Relaxed structures from a DFT study of SiHMe3 adsorbed on bare Co(0001)

They can include metastable forms and reference structures, such as a clean host or a free molecule. Learned potentials proposed many of the starting structures, and made any amorphous part.

A slab (C3Co64H10Si, net moment 115.3 μB), relaxed in r2SCAN+rVV10 with the first 32 atoms held:
78
Lattice="9.8533 0 0 -4.9267 8.5332 0 0 0 27" pbc="T T F"
Co 0 1.422 5
Co 2.463 1.422 5
Co 4.927 1.422 5
Co 7.39 1.422 5
Co -1.232 3.555 5
Co 1.232 3.555 5
Co 3.695 3.555 5
Co 6.158 3.555 5
Co -2.463 5.689 5
Co 0 5.689 5
Co 2.463 5.689 5
Co 4.927 5.689 5
Co -3.695 7.822 5
Co -1.232 7.822 5
Co 1.232 7.822 5
Co 3.695 7.822 5
Co 1.232 0.711 7.001
Co 3.695 0.711 7.001
Co 6.158 0.711 7.001
Co 8.622 0.711 7.001
Co 0 2.844 7.001
Co 2.463 2.844 7.001
Co 4.927 2.844 7.001
Co 7.39 2.844 7.001
Co -1.232 4.978 7.001
Co 1.232 4.978 7.001
Co 3.695 4.978 7.001
Co 6.158 4.978 7.001
Co -2.463 7.111 7.001
Co 0 7.111 7.001
Co 2.463 7.111 7.001
Co 4.927 7.111 7.001
Co 2.419 5.715 9.049
Co -0.034 1.441 9.079
Co 2.42 1.441 9.098
Co 4.873 1.44 9.07
Co 7.351 1.446 9.054
Co -1.267 3.576 9.06
Co 1.195 3.577 9.064
Co 3.65 3.577 9.058
Co 6.116 3.58 9.057
Co -2.503 5.719 9.064
Co -0.044 5.713 9.054
Co 4.886 5.715 9.055
Co 1.19 7.847 9.051
Co 3.655 7.844 9.059
Co -3.733 7.855 9.071
Co -1.277 7.853 9.083
Co 6.126 0.729 10.971
Co 8.577 0.736 10.976
Co -0.034 2.866 10.983
Co 2.423 2.861 11.037
Co 4.896 2.874 10.973
Co 7.359 2.865 10.986
Co -1.265 5 10.982
Co 1.196 4.999 10.969
Co 3.661 5 10.961
Co 6.122 4.986 10.983
Co -2.494 7.11 11.016
Co -0.039 7.132 10.97
Co 2.43 7.131 10.972
Co 4.883 7.13 11.004
Co 1.2 0.744 11.103
Co 3.672 0.745 11.063
H -3.743 7.77 12.02
Si 2.385 1.708 13.268
H 4.624 0.527 13.623
H 2.292 4.216 13.703
H 3.96 3.627 13.754
H 0.274 0.41 13.879
H 0.01 2.155 13.928
H -1.662 7.959 13.887
C 3.603 0.457 14.006
C 2.925 3.376 13.997
C 0.736 1.364 14.132
H 3.643 0.684 15.079
H 2.845 3.258 15.086
H 0.948 1.364 15.209

A slab (C3Co64H10Si, net moment 115.4 μB), relaxed in r2SCAN+rVV10 with the first 32 atoms held:
78
Lattice="9.8533 0 0 -4.9267 8.5332 0 0 0 27" pbc="T T F"
Co 0 1.422 5
Co 2.463 1.422 5
Co 4.927 1.422 5
Co 7.39 1.422 5
Co -1.232 3.555 5
Co 1.232 3.555 5
Co 3.695 3.555 5
Co 6.158 3.555 5
Co -2.463 5.689 5
Co 0 5.689 5
Co 2.463 5.689 5
Co 4.927 5.689 5
Co -3.695 7.822 5
Co -1.232 7.822 5
Co 1.232 7.822 5
Co 3.695 7.822 5
Co 1.232 0.711 7.001
Co 3.695 0.711 7.001
Co 6.158 0.711 7.001
Co 8.622 0.711 7.001
Co 0 2.844 7.001
Co 2.463 2.844 7.001
Co 4.927 2.844 7.001
Co 7.39 2.844 7.001
Co -1.232 4.978 7.001
Co 1.232 4.978 7.001
Co 3.695 4.978 7.001
Co 6.158 4.978 7.001
Co -2.463 7.111 7.001
Co 0 7.111 7.001
Co 2.463 7.111 7.001
Co 4.927 7.111 7.001
Co 2.422 5.716 9.049
Co -0.034 1.442 9.077
Co 2.419 1.442 9.1
Co 4.878 1.441 9.067
Co 7.353 1.446 9.059
Co -1.269 3.577 9.059
Co 1.195 3.573 9.068
Co 3.645 3.574 9.065
Co 6.113 3.578 9.055
Co -2.505 5.718 9.059
Co -0.044 5.711 9.055
Co 4.888 5.716 9.059
Co 1.192 7.845 9.051
Co 3.653 7.845 9.06
Co -3.733 7.853 9.077
Co -1.274 7.854 9.071
Co 6.127 0.734 10.962
Co 8.58 0.737 11.003
Co -0.042 2.877 10.982
Co 4.901 2.871 10.97
Co 7.356 2.861 10.981
Co -1.268 4.998 10.986
Co 1.198 4.996 10.967
Co 3.664 5 10.963
Co 6.121 5.002 10.981
Co -2.488 7.119 10.984
Co -0.035 7.133 10.969
Co 2.418 7.125 10.976
Co 4.896 7.123 11.004
Co 1.209 0.736 11.096
Co 3.656 0.734 11.057
Co 2.426 2.859 11.053
H 4.827 8.524 11.973
Si 2.586 1.531 13.26
H 5.083 1.294 13.686
H 1.698 3.872 13.738
H 3.468 3.886 13.673
H -0.619 8.237 13.722
C 4.174 0.759 13.966
C 2.597 3.296 13.966
H -3.776 8.14 14.048
H 0.228 1.115 14.066
C 1.212 0.679 14.24
H 4.058 0.836 15.056
H 2.636 3.157 15.055
H 1.47 0.825 15.296

A slab (C3Co64H10Si, net moment 115.3 μB), relaxed in r2SCAN+rVV10 with the first 32 atoms held:
78
Lattice="9.8533 0 0 -4.9267 8.5332 0 0 0 27" pbc="T T F"
Co 0 1.422 5
Co 2.463 1.422 5
Co 4.927 1.422 5
Co 7.39 1.422 5
Co -1.232 3.555 5
Co 1.232 3.555 5
Co 3.695 3.555 5
Co 6.158 3.555 5
Co -2.463 5.689 5
Co 0 5.689 5
Co 2.463 5.689 5
Co 4.927 5.689 5
Co -3.695 7.822 5
Co -1.232 7.822 5
Co 1.232 7.822 5
Co 3.695 7.822 5
Co 1.232 0.711 7.001
Co 3.695 0.711 7.001
Co 6.158 0.711 7.001
Co 8.622 0.711 7.001
Co 0 2.844 7.001
Co 2.463 2.844 7.001
Co 4.927 2.844 7.001
Co 7.39 2.844 7.001
Co -1.232 4.978 7.001
Co 1.232 4.978 7.001
Co 3.695 4.978 7.001
Co 6.158 4.978 7.001
Co -2.463 7.111 7.001
Co 0 7.111 7.001
Co 2.463 7.111 7.001
Co 4.927 7.111 7.001
Co -0.041 1.446 9.062
Co 2.423 1.446 9.062
Co 4.886 1.446 9.06
Co 7.349 1.446 9.06
Co -1.273 3.579 9.06
Co 1.191 3.579 9.063
Co 3.654 3.579 9.06
Co 6.117 3.579 9.062
Co -2.505 5.712 9.061
Co -0.04 5.713 9.065
Co 2.422 5.713 9.065
Co 4.886 5.712 9.061
Co -3.736 7.846 9.062
Co -1.272 7.845 9.063
Co 1.191 7.845 9.065
Co 3.654 7.845 9.063
Co 1.198 0.731 10.99
Co 3.66 0.733 10.987
Co 6.125 0.735 10.985
Co 8.589 0.733 10.987
Co -0.036 2.862 10.987
Co 2.431 2.862 10.987
Co 4.894 2.865 10.989
Co 7.355 2.864 10.989
Co -1.27 4.995 10.985
Co 1.197 4.993 10.993
Co 3.665 4.995 10.984
Co 6.124 4.996 10.989
Co -2.5 7.13 10.987
Co -0.038 7.133 10.993
Co 2.433 7.133 10.993
Co 4.895 7.13 10.987
H 1.199 4.628 13.461
H -0.362 7.314 13.456
H 2.753 7.318 13.459
C 1.198 4.654 14.56
C -0.34 7.307 14.555
C 2.727 7.311 14.558
H 0.314 4.104 14.891
H 2.084 4.108 14.893
H -1.256 6.814 14.89
H 3.645 6.824 14.896
H -0.373 8.349 14.883
H 2.755 8.354 14.885
Si 1.195 6.425 15.162
H 1.194 6.427 16.654

A slab (C3Co64H10Si, net moment 115.4 μB), relaxed in r2SCAN+rVV10 with the first 32 atoms held:
78
Lattice="9.8533 0 0 -4.9267 8.5332 0 0 0 27" pbc="T T F"
Co 0 1.422 5
Co 2.463 1.422 5
Co 4.927 1.422 5
Co 7.39 1.422 5
Co -1.232 3.555 5
Co 1.232 3.555 5
Co 3.695 3.555 5
Co 6.158 3.555 5
Co -2.463 5.689 5
Co 0 5.689 5
Co 2.463 5.689 5
Co 4.927 5.689 5
Co -3.695 7.822 5
Co -1.232 7.822 5
Co 1.232 7.822 5
Co 3.695 7.822 5
Co 1.232 0.711 7.001
Co 3.695 0.711 7.001
Co 6.158 0.711 7.001
Co 8.622 0.711 7.001
Co 0 2.844 7.001
Co 2.463 2.844 7.001
Co 4.927 2.844 7.001
Co 7.39 2.844 7.001
Co -1.232 4.978 7.001
Co 1.232 4.978 7.001
Co 3.695 4.978 7.001
Co 6.158 4.978 7.001
Co -2.463 7.111 7.001
Co 0 7.111 7.001
Co 2.463 7.111 7.001
Co 4.927 7.111 7.001
Co -0.037 1.436 9.088
Co 2.416 1.439 9.075
Co 4.883 1.442 9.06
Co 7.354 1.443 9.063
Co -1.27 3.575 9.056
Co 1.188 3.574 9.057
Co 3.651 3.577 9.053
Co 6.116 3.58 9.054
Co -2.504 5.716 9.062
Co -0.042 5.711 9.058
Co 2.421 5.71 9.054
Co 4.886 5.726 9.07
Co -3.74 7.848 9.092
Co -1.272 7.842 9.059
Co 1.19 7.843 9.051
Co 3.659 7.847 9.077
Co 3.665 0.737 11.002
Co 6.122 0.736 10.963
Co 8.592 0.731 11.038
Co -0.034 2.867 10.991
Co 2.431 2.869 10.978
Co 4.891 2.861 10.98
Co 7.351 2.865 10.97
Co -1.267 4.995 10.978
Co 1.195 4.99 10.979
Co 3.662 4.993 10.972
Co 6.125 5.002 10.973
Co -2.477 7.114 11.007
Co -0.02 7.124 10.979
Co 2.414 7.125 10.973
Co 4.878 7.131 11.047
Co 1.177 0.728 11.096
H 2.461 0.015 11.976
Si -0.139 0.312 13.245
H 4.607 6.315 13.573
H 7.217 0.037 13.679
H 7.658 1.752 13.698
H 2.062 1.392 13.926
H 0.738 2.561 13.917
H -3.612 6.9 13.912
C 8.001 0.747 13.95
C 5.181 7.148 13.992
C 1.002 1.526 14.145
H 8.136 0.704 15.04
H 4.922 7.215 15.056
H 0.85 1.362 15.22

A slab (C3Co64H10Si, net moment 115.3 μB), relaxed in r2SCAN+rVV10 with the first 32 atoms held:
78
Lattice="9.8533 0 0 -4.9267 8.5332 0 0 0 27" pbc="T T F"
Co 0 1.422 5
Co 2.463 1.422 5
Co 4.927 1.422 5
Co 7.39 1.422 5
Co -1.232 3.555 5
Co 1.232 3.555 5
Co 3.695 3.555 5
Co 6.158 3.555 5
Co -2.463 5.689 5
Co 0 5.689 5
Co 2.463 5.689 5
Co 4.927 5.689 5
Co -3.695 7.822 5
Co -1.232 7.822 5
Co 1.232 7.822 5
Co 3.695 7.822 5
Co 1.232 0.711 7.001
Co 3.695 0.711 7.001
Co 6.158 0.711 7.001
Co 8.622 0.711 7.001
Co 0 2.844 7.001
Co 2.463 2.844 7.001
Co 4.927 2.844 7.001
Co 7.39 2.844 7.001
Co -1.232 4.978 7.001
Co 1.232 4.978 7.001
Co 3.695 4.978 7.001
Co 6.158 4.978 7.001
Co -2.463 7.111 7.001
Co 0 7.111 7.001
Co 2.463 7.111 7.001
Co 4.927 7.111 7.001
Co -0.041 1.446 9.063
Co 2.423 1.446 9.062
Co 4.886 1.446 9.063
Co 7.349 1.445 9.065
Co -1.272 3.58 9.06
Co 1.191 3.579 9.062
Co 3.654 3.579 9.062
Co 6.117 3.58 9.06
Co -2.504 5.713 9.062
Co -0.041 5.712 9.06
Co 2.423 5.713 9.063
Co 4.886 5.712 9.061
Co -3.735 7.846 9.061
Co -1.273 7.846 9.061
Co 1.192 7.846 9.065
Co 3.653 7.846 9.066
Co 1.2 0.731 10.987
Co 3.658 0.731 10.987
Co 6.12 0.733 10.992
Co 8.591 0.733 10.993
Co -0.033 2.867 10.987
Co 2.429 2.864 10.99
Co 4.891 2.867 10.987
Co 7.356 2.869 10.984
Co -1.266 4.998 10.989
Co 1.196 4.995 10.987
Co 3.662 4.995 10.987
Co 6.125 4.998 10.989
Co -2.497 7.13 10.989
Co -0.038 7.128 10.985
Co 2.429 7.127 10.994
Co 4.897 7.129 10.985
H 5.76 0.928 13.464
H 8.863 0.975 13.455
H 2.416 6.794 13.455
C 5.785 0.918 14.563
C 8.85 0.956 14.554
C 2.423 6.815 14.555
H 4.874 0.415 14.898
H -0.078 0.472 14.877
H -0.98 1.995 14.891
H 5.742 1.958 14.894
H 1.548 6.254 14.89
H 3.318 6.278 14.879
Si 7.33 0.051 15.163
H 7.335 0.048 16.655

A slab (C3Co64H10Si, net moment 115.3 μB), relaxed in r2SCAN+rVV10 with the first 32 atoms held:
78
Lattice="9.8533 0 0 -4.9267 8.5332 0 0 0 27" pbc="T T F"
Co 0 1.422 5
Co 2.463 1.422 5
Co 4.927 1.422 5
Co 7.39 1.422 5
Co -1.232 3.555 5
Co 1.232 3.555 5
Co 3.695 3.555 5
Co 6.158 3.555 5
Co -2.463 5.689 5
Co 0 5.689 5
Co 2.463 5.689 5
Co 4.927 5.689 5
Co -3.695 7.822 5
Co -1.232 7.822 5
Co 1.232 7.822 5
Co 3.695 7.822 5
Co 1.232 0.711 7.001
Co 3.695 0.711 7.001
Co 6.158 0.711 7.001
Co 8.622 0.711 7.001
Co 0 2.844 7.001
Co 2.463 2.844 7.001
Co 4.927 2.844 7.001
Co 7.39 2.844 7.001
Co -1.232 4.978 7.001
Co 1.232 4.978 7.001
Co 3.695 4.978 7.001
Co 6.158 4.978 7.001
Co -2.463 7.111 7.001
Co 0 7.111 7.001
Co 2.463 7.111 7.001
Co 4.927 7.111 7.001
Co -0.04 1.446 9.062
Co 2.423 1.445 9.062
Co 4.886 1.446 9.064
Co 7.35 1.444 9.061
Co -1.271 3.58 9.064
Co 1.192 3.579 9.062
Co 3.655 3.578 9.062
Co 6.117 3.577 9.06
Co -2.502 5.712 9.061
Co -0.041 5.711 9.065
Co 2.422 5.712 9.061
Co 4.885 5.714 9.061
Co -3.737 7.846 9.063
Co -1.271 7.846 9.06
Co 1.191 7.845 9.062
Co 3.656 7.845 9.065
Co 1.2 0.732 10.988
Co 3.661 0.73 10.99
Co 6.125 0.729 10.99
Co 8.588 0.731 10.99
Co -0.032 2.862 10.988
Co 2.429 2.864 10.988
Co 4.893 2.863 10.993
Co 7.358 2.86 10.984
Co -1.265 4.997 10.997
Co 1.2 4.997 10.989
Co 3.658 4.996 10.984
Co 6.124 4.995 10.977
Co -2.495 7.134 10.983
Co -0.031 7.132 10.989
Co 2.428 7.131 10.99
Co 4.893 7.13 10.996
H 5.399 3.663 13.537
H -1.752 5.146 13.502
H 5.505 6.744 13.501
C 5.416 3.68 14.636
C -1.746 5.145 14.602
C 5.498 6.744 14.601
H -1.216 4.247 14.925
H -1.171 6.017 14.922
H 4.456 6.804 14.921
H -3.843 7.652 14.926
H 5.889 2.754 14.969
H 4.378 3.676 14.977
Si 6.343 5.195 15.226
H 6.351 5.213 16.718

A slab (C3Co64H10Si, net moment 115.3 μB), relaxed in r2SCAN+rVV10 with the first 32 atoms held:
78
Lattice="9.8533 0 0 -4.9267 8.5332 0 0 0 27" pbc="T T F"
Co 0 1.422 5
Co 2.463 1.422 5
Co 4.927 1.422 5
Co 7.39 1.422 5
Co -1.232 3.555 5
Co 1.232 3.555 5
Co 3.695 3.555 5
Co 6.158 3.555 5
Co -2.463 5.689 5
Co 0 5.689 5
Co 2.463 5.689 5
Co 4.927 5.689 5
Co -3.695 7.822 5
Co -1.232 7.822 5
Co 1.232 7.822 5
Co 3.695 7.822 5
Co 1.232 0.711 7.001
Co 3.695 0.711 7.001
Co 6.158 0.711 7.001
Co 8.622 0.711 7.001
Co 0 2.844 7.001
Co 2.463 2.844 7.001
Co 4.927 2.844 7.001
Co 7.39 2.844 7.001
Co -1.232 4.978 7.001
Co 1.232 4.978 7.001
Co 3.695 4.978 7.001
Co 6.158 4.978 7.001
Co -2.463 7.111 7.001
Co 0 7.111 7.001
Co 2.463 7.111 7.001
Co 4.927 7.111 7.001
Co -0.041 1.445 9.061
Co 2.423 1.445 9.061
Co 4.886 1.445 9.061
Co 7.349 1.445 9.062
Co -1.273 3.579 9.061
Co 1.192 3.579 9.062
Co 3.654 3.579 9.062
Co 6.117 3.579 9.062
Co -2.505 5.713 9.062
Co -0.04 5.712 9.062
Co 2.422 5.712 9.064
Co 4.886 5.712 9.063
Co -3.736 7.845 9.062
Co -1.273 7.846 9.061
Co 1.191 7.846 9.061
Co 3.654 7.845 9.063
Co 1.198 0.73 10.988
Co 3.661 0.73 10.989
Co 6.122 0.729 10.988
Co 8.588 0.728 10.99
Co -0.032 2.863 10.983
Co 2.432 2.862 10.987
Co 4.891 2.863 10.988
Co 7.355 2.861 10.987
Co -1.269 5 10.985
Co 1.199 4.998 10.992
Co 3.662 4.997 10.99
Co 6.121 4.998 10.989
Co -2.498 7.133 10.988
Co -0.034 7.133 10.987
Co 2.429 7.13 10.99
Co 4.892 7.131 10.99
H 8.048 2.109 13.533
H 0.637 3.984 13.493
H -2.232 5.173 13.492
C 8.056 2.141 14.631
C 0.626 4.019 14.592
C -2.213 5.175 14.591
H 1.296 3.233 14.947
H 1.042 4.984 14.891
H 6.607 5.068 14.929
H -1.851 6.156 14.907
H 8.667 1.303 14.974
H 7.03 1.975 14.968
Si -1.124 3.787 15.214
H -1.116 3.809 16.706

A slab (C3Co64H10Si, net moment 115.3 μB), relaxed in r2SCAN+rVV10 with the first 32 atoms held:
78
Lattice="9.8533 0 0 -4.9267 8.5332 0 0 0 27" pbc="T T F"
Co 0 1.422 5
Co 2.463 1.422 5
Co 4.927 1.422 5
Co 7.39 1.422 5
Co -1.232 3.555 5
Co 1.232 3.555 5
Co 3.695 3.555 5
Co 6.158 3.555 5
Co -2.463 5.689 5
Co 0 5.689 5
Co 2.463 5.689 5
Co 4.927 5.689 5
Co -3.695 7.822 5
Co -1.232 7.822 5
Co 1.232 7.822 5
Co 3.695 7.822 5
Co 1.232 0.711 7.001
Co 3.695 0.711 7.001
Co 6.158 0.711 7.001
Co 8.622 0.711 7.001
Co 0 2.844 7.001
Co 2.463 2.844 7.001
Co 4.927 2.844 7.001
Co 7.39 2.844 7.001
Co -1.232 4.978 7.001
Co 1.232 4.978 7.001
Co 3.695 4.978 7.001
Co 6.158 4.978 7.001
Co -2.463 7.111 7.001
Co 0 7.111 7.001
Co 2.463 7.111 7.001
Co 4.927 7.111 7.001
Co -0.039 1.447 9.06
Co 2.424 1.445 9.061
Co 4.887 1.444 9.065
Co 7.348 1.445 9.06
Co -1.271 3.579 9.063
Co 1.191 3.579 9.065
Co 3.655 3.579 9.062
Co 6.117 3.58 9.061
Co -2.504 5.712 9.062
Co -0.04 5.712 9.062
Co 2.422 5.711 9.061
Co 4.887 5.712 9.065
Co -3.736 7.844 9.063
Co -1.272 7.845 9.062
Co 1.19 7.846 9.063
Co 3.656 7.843 9.06
Co 1.202 0.73 10.984
Co 3.66 0.73 10.989
Co 6.124 0.731 10.996
Co 8.588 0.73 10.975
Co -0.033 2.863 10.994
Co 2.432 2.864 10.989
Co 4.891 2.865 10.989
Co 7.355 2.867 10.984
Co -1.266 4.999 10.989
Co 1.198 4.998 10.989
Co 3.661 4.995 10.989
Co 6.125 4.996 10.989
Co -2.495 7.13 10.989
Co -0.035 7.128 10.989
Co 2.428 7.127 10.984
Co 4.893 7.13 10.994
H 6.817 1.073 13.499
H -0.114 2.022 13.518
H 4.175 7.55 13.518
C 6.808 1.044 14.598
C -0.148 2.038 14.616
C 4.191 7.566 14.617
H 6.102 0.266 14.898
H 6.425 2.006 14.943
H -0.47 3.037 14.919
H 5.213 7.343 14.932
H 0.873 1.886 14.973
H 3.543 6.756 14.96
Si 8.54 0.706 15.224
H 8.53 0.709 16.716

A slab (C3Co64H10Si, net moment 103.8 μB), relaxed in rev-vdW-DF2 with the first 32 atoms held:
78
Lattice="9.8918 0 0 -4.9459 8.5665 0 0 0 27.1053" pbc="T T F"
Co 0 1.428 5.019
Co 2.473 1.428 5.019
Co 4.946 1.428 5.019
Co 7.419 1.428 5.019
Co -1.237 3.569 5.019
Co 1.237 3.569 5.019
Co 3.709 3.569 5.019
Co 6.182 3.569 5.019
Co -2.473 5.711 5.019
Co 0 5.711 5.019
Co 2.473 5.711 5.019
Co 4.946 5.711 5.019
Co -3.709 7.853 5.019
Co -1.237 7.853 5.019
Co 1.237 7.853 5.019
Co 3.709 7.853 5.019
Co 1.237 0.714 7.028
Co 3.709 0.714 7.028
Co 6.182 0.714 7.028
Co 8.656 0.714 7.028
Co 0 2.855 7.028
Co 2.473 2.855 7.028
Co 4.946 2.855 7.028
Co 7.419 2.855 7.028
Co -1.237 4.997 7.028
Co 1.237 4.997 7.028
Co 3.709 4.997 7.028
Co 6.182 4.997 7.028
Co -2.473 7.139 7.028
Co 0 7.139 7.028
Co 2.473 7.139 7.028
Co 4.946 7.139 7.028
Co 0.011 1.421 9.07
Co 2.483 1.421 9.071
Co 4.956 1.422 9.069
Co 7.43 1.422 9.069
Co -1.226 3.563 9.069
Co 1.247 3.563 9.069
Co 3.72 3.563 9.069
Co 6.193 3.563 9.069
Co -2.463 5.705 9.069
Co 0.011 5.705 9.071
Co 2.483 5.705 9.071
Co 4.957 5.705 9.069
Co -3.699 7.847 9.071
Co -1.226 7.846 9.07
Co 1.247 7.846 9.071
Co 3.72 7.846 9.069
Co 1.244 0.71 11.016
Co 3.716 0.711 11.014
Co 6.19 0.713 11.011
Co 8.663 0.711 11.013
Co 0.006 2.85 11.013
Co 2.482 2.85 11.013
Co 4.954 2.852 11.015
Co 7.426 2.851 11.015
Co -1.232 4.991 11.011
Co 1.244 4.99 11.016
Co 3.72 4.991 11.011
Co 6.19 4.992 11.015
Co -2.467 7.134 11.014
Co 0.005 7.136 11.016
Co 2.483 7.136 11.016
Co 4.955 7.134 11.013
H 1.224 4.633 13.553
H -0.331 7.337 13.555
H 2.788 7.332 13.557
C 1.223 4.654 14.661
C -0.313 7.325 14.662
C 2.768 7.32 14.664
H 0.33 4.104 14.996
H 2.113 4.101 14.997
H -1.237 6.829 14.998
H 3.69 6.821 15
H -0.343 8.372 15
H 2.801 8.367 15.002
Si 1.226 6.432 15.273
H 1.225 6.431 16.773

A slab (C3Co64H10Si, net moment 105.9 μB), relaxed in vdW-DF2 with the first 32 atoms held:
78
Lattice="10.2031 0 0 -5.1016 8.8362 0 0 0 27.9585" pbc="T T F"
Co 0 1.472 5.178
Co 2.55 1.472 5.178
Co 5.102 1.472 5.178
Co 7.652 1.472 5.178
Co -1.276 3.681 5.178
Co 1.276 3.681 5.178
Co 3.826 3.681 5.178
Co 6.377 3.681 5.178
Co -2.55 5.891 5.178
Co 0 5.891 5.178
Co 2.55 5.891 5.178
Co 5.102 5.891 5.178
Co -3.826 8.1 5.178
Co -1.276 8.1 5.178
Co 1.276 8.1 5.178
Co 3.826 8.1 5.178
Co 1.276 0.736 7.249
Co 3.826 0.736 7.249
Co 6.377 0.736 7.249
Co 8.928 0.736 7.249
Co 0 2.945 7.249
Co 2.55 2.945 7.249
Co 5.102 2.945 7.249
Co 7.652 2.945 7.249
Co -1.276 5.155 7.249
Co 1.276 5.155 7.249
Co 3.826 5.155 7.249
Co 6.377 5.155 7.249
Co -2.55 7.363 7.249
Co 0 7.363 7.249
Co 2.55 7.363 7.249
Co 5.102 7.363 7.249
Co 0.014 1.465 9.36
Co 2.565 1.465 9.36
Co 5.115 1.465 9.359
Co 7.667 1.465 9.359
Co -1.262 3.674 9.359
Co 1.289 3.674 9.359
Co 3.841 3.674 9.359
Co 6.391 3.674 9.36
Co -2.537 5.883 9.359
Co 0.014 5.883 9.359
Co 2.565 5.883 9.359
Co 5.116 5.883 9.359
Co -3.812 8.092 9.36
Co -1.262 8.092 9.359
Co 1.289 8.092 9.359
Co 3.841 8.092 9.359
Co 1.287 0.73 11.362
Co 3.837 0.732 11.36
Co 6.388 0.733 11.358
Co 8.939 0.732 11.36
Co 0.01 2.939 11.36
Co 2.563 2.939 11.36
Co 5.113 2.94 11.362
Co 7.663 2.94 11.362
Co -1.266 5.147 11.358
Co 1.287 5.147 11.359
Co 3.839 5.147 11.358
Co 6.388 5.148 11.362
Co -2.541 7.357 11.36
Co 0.01 7.359 11.359
Co 2.564 7.359 11.358
Co 5.114 7.357 11.36
H 1.337 4.784 14.183
H -0.248 7.526 14.183
H 2.921 7.53 14.178
C 1.34 4.82 15.279
C -0.215 7.51 15.279
C 2.892 7.512 15.274
H 0.458 4.276 15.628
H 2.227 4.279 15.622
H -1.127 7.015 15.627
H 3.805 7.018 15.618
H -0.244 8.548 15.623
H 2.921 8.55 15.62
Si 1.34 6.615 15.888
H 1.343 6.616 17.377

The free adsorbate (C3H10Si), relaxed in rev-vdW-DF2:
14
C3H10Si
Si -0.489 -0.067 0.042
H -1.969 -0.271 0.168
C 0.386 -1.246 1.216
H 0.092 -1.064 2.26
H 1.478 -1.124 1.149
H 0.152 -2.294 0.979
C -0.084 1.713 0.489
H -0.387 1.946 1.521
H -0.595 2.421 -0.178
H 0.998 1.899 0.408
C 0.021 -0.422 -1.732
H -0.489 0.249 -2.439
H 1.105 -0.282 -1.862
H -0.219 -1.457 -2.019

The free adsorbate (C3H10Si), relaxed in vdW-DF2:
14
C3H10Si
Si -0.492 -0.068 0.042
H -1.962 -0.27 0.167
C 0.389 -1.255 1.224
H 0.095 -1.075 2.262
H 1.474 -1.135 1.161
H 0.155 -2.296 0.99
C -0.084 1.725 0.493
H -0.386 1.956 1.518
H -0.594 2.429 -0.17
H 0.991 1.913 0.413
C 0.022 -0.425 -1.745
H -0.487 0.241 -2.447
H 1.099 -0.287 -1.876
H -0.218 -1.453 -2.03

A slab (C3Co64H10Si, net moment 103.3 μB), relaxed in rev-vdW-DF2 with the first 32 atoms held:
78
Lattice="9.8918 0 0 -4.9459 8.5665 0 0 0 27.1053" pbc="T T F"
Co 0 1.428 5.019
Co 2.473 1.428 5.019
Co 4.946 1.428 5.019
Co 7.419 1.428 5.019
Co -1.237 3.569 5.019
Co 1.237 3.569 5.019
Co 3.709 3.569 5.019
Co 6.182 3.569 5.019
Co -2.473 5.711 5.019
Co 0 5.711 5.019
Co 2.473 5.711 5.019
Co 4.946 5.711 5.019
Co -3.709 7.853 5.019
Co -1.237 7.853 5.019
Co 1.237 7.853 5.019
Co 3.709 7.853 5.019
Co 1.237 0.714 7.028
Co 3.709 0.714 7.028
Co 6.182 0.714 7.028
Co 8.656 0.714 7.028
Co 0 2.855 7.028
Co 2.473 2.855 7.028
Co 4.946 2.855 7.028
Co 7.419 2.855 7.028
Co -1.237 4.997 7.028
Co 1.237 4.997 7.028
Co 3.709 4.997 7.028
Co 6.182 4.997 7.028
Co -2.473 7.139 7.028
Co 0 7.139 7.028
Co 2.473 7.139 7.028
Co 4.946 7.139 7.028
Co 0.013 1.419 9.071
Co 2.473 1.426 9.097
Co 4.949 1.42 9.07
Co 7.426 1.424 9.066
Co -1.228 3.564 9.069
Co 1.246 3.563 9.071
Co 3.712 3.563 9.066
Co 6.189 3.566 9.066
Co -2.465 5.707 9.068
Co 0.005 5.707 9.063
Co 2.479 5.707 9.059
Co 4.952 5.707 9.063
Co -1.23 7.85 9.072
Co 1.243 7.849 9.062
Co 3.714 7.846 9.063
Co -3.704 7.856 9.072
Co 3.721 0.719 11.04
Co 6.191 0.708 11.006
Co 8.654 0.712 11.001
Co 0 2.85 11.006
Co 4.956 2.857 11.001
Co 7.425 2.853 11.013
Co -1.232 4.997 11.01
Co 1.238 4.999 10.996
Co 3.715 4.999 10.991
Co 6.185 4.985 11.011
Co -2.468 7.124 11.025
Co 0.002 7.135 11
Co 2.479 7.136 11.002
Co 4.941 7.133 11.021
Co 1.259 0.732 11.11
Co 2.472 2.846 11.052
H -3.733 7.845 12.015
Si 2.043 1.66 13.297
H 4.313 0.548 13.655
H 3.572 3.694 13.676
H 1.854 4.178 13.727
H -0.366 2.095 13.903
H -0.026 0.349 13.98
C 2.563 3.374 13.972
H -1.967 7.981 13.983
C 3.298 0.463 14.077
C 0.39 1.345 14.183
H 2.559 3.24 15.071
H 3.365 0.714 15.151
H 0.58 1.433 15.268
